Relaxed surfaces of PtGe2 (Pnnm)

Miller indices refer to the conventional cell with roughly a = 5.8 Å, b = 6.2 Å, c = 2.9 Å. A slab's termination, or an adsorbate's site, needn't be the most stable one. Unless it was free, the lattice is the bulk crystal's, which may come from another functional.

A (010) slab (12 Ge and 6 Pt atoms), relaxed in r2SCAN:
18
Lattice="2.9617 0 0 0 5.7629 0 0 0 31.3663" pbc="T T F"
Ge 0 1.048 7.204
Pt 1.481 2.869 8.027
Ge 0 4.799 8.669
Ge 1.481 1.909 10.283
Pt 0 0.002 11.011
Ge 1.481 3.873 11.826
Ge 0 0.935 13.359
Pt 1.481 2.855 14.122
Ge 0 4.762 14.931
Ge 1.481 1.881 16.435
Pt 0 5.737 17.244
Ge 1.481 3.816 18.007
Ge 0 0.992 19.54
Pt 1.481 2.883 20.355
Ge 0 4.79 21.083
Ge 1.481 1.917 22.697
Pt 0 5.75 23.34
Ge 1.481 3.929 24.162
